Relaxed point defects in CdMg2Sb2 (Ibca)

Each is one defect in a periodic cell, named by the atoms that it adds and removes. Nearby atoms may have rearranged, and its site needn't be the most stable one. Unless it was free, the lattice is the bulk crystal's, which may come from another functional.

One Mg vacancy (Cd16Mg31Sb32), relaxed in r2SCAN:
79
Lattice="0 0 13.324 0 13.3947 0 -13.4133 13.3947 13.324" pbc="T T T"
Cd -1.515 1.923 1.641
Mg -1.688 8.206 1.866
Sb -3.341 10.005 3.337
Sb -0.186 13.381 3.315
Mg -1.698 5.161 4.797
Cd -1.527 11.521 5.039
Mg -1.9 15.036 5.059
Sb -0.022 3.323 6.406
Sb -3.36 6.577 6.627
Sb -3.36 13.229 6.681
Sb -6.673 16.773 6.934
Cd -1.565 4.805 8.243
Mg -1.889 8.379 8.214
Cd -8.193 8.529 8.29
Cd -5.228 11.477 8.251
Mg -4.839 15.039 8.272
Mg -4.963 5.174 8.517
Mg -1.694 11.869 8.534
Mg -8.404 14.969 8.506
Sb -0.207 6.691 9.939
Sb -6.582 13.344 9.942
Sb -3.343 3.346 10.018
Sb -3.354 10.064 10
Sb -10.025 16.75 10.033
Sb -6.813 20.097 10.02
Mg -4.989 8.26 11.517
Mg -8.415 11.856 11.501
Mg -1.646 14.988 11.519
Cd -1.533 8.519 11.707
Mg -4.838 11.783 11.736
Cd -5.236 15.197 11.691
Mg -8.531 21.769 11.743
Mg -1.858 5.054 11.775
Mg -11.538 15.078 11.773
Cd -8.208 18.344 11.873
Sb -6.681 10.08 13.102
Sb -10.115 19.998 13.212
Sb -10.062 13.25 13.348
Sb -3.299 13.545 13.314
Sb -3.37 6.835 13.364
Sb -6.701 16.679 13.517
Sb -13.412 23.415 13.557
Mg -4.982 5.036 14.894
Mg -1.879 11.712 14.896
Mg -8.564 15.108 14.922
Cd -11.63 18.276 14.94
Mg -11.518 21.73 14.901
Cd -5.278 8.493 15.015
Cd -8.204 11.569 14.984
Mg -4.985 14.954 15.123
Mg -11.733 11.852 15.167
Sb -6.767 19.996 16.538
Sb -13.223 20.058 16.635
Sb -10.086 10.071 16.666
Sb -6.793 13.405 16.672
Sb -10.062 16.684 16.702
Sb -3.388 16.772 16.665
Mg -4.986 11.803 18.144
Mg -11.72 14.9 18.107
Mg -8.474 21.579 18.098
Mg -4.967 8.231 18.255
Cd -8.16 15.297 18.348
Cd -5.283 18.331 18.318
Mg -8.552 11.761 18.393
Mg -11.524 18.395 18.398
Cd -11.93 21.922 18.369
Sb -6.722 9.994 19.687
Sb -10.037 13.562 19.984
Sb -10.081 20.225 20.022
Sb -13.399 23.469 20.247
Mg -11.534 11.785 21.573
Cd -11.858 15.307 21.623
Mg -8.544 18.457 21.623
Mg -11.719 21.64 21.857
Sb -10.05 10.061 23.304
Sb -13.252 13.423 23.321
Mg -11.73 18.594 24.733
Cd -11.899 24.939 25.028
Sb -13.363 16.803 26.454
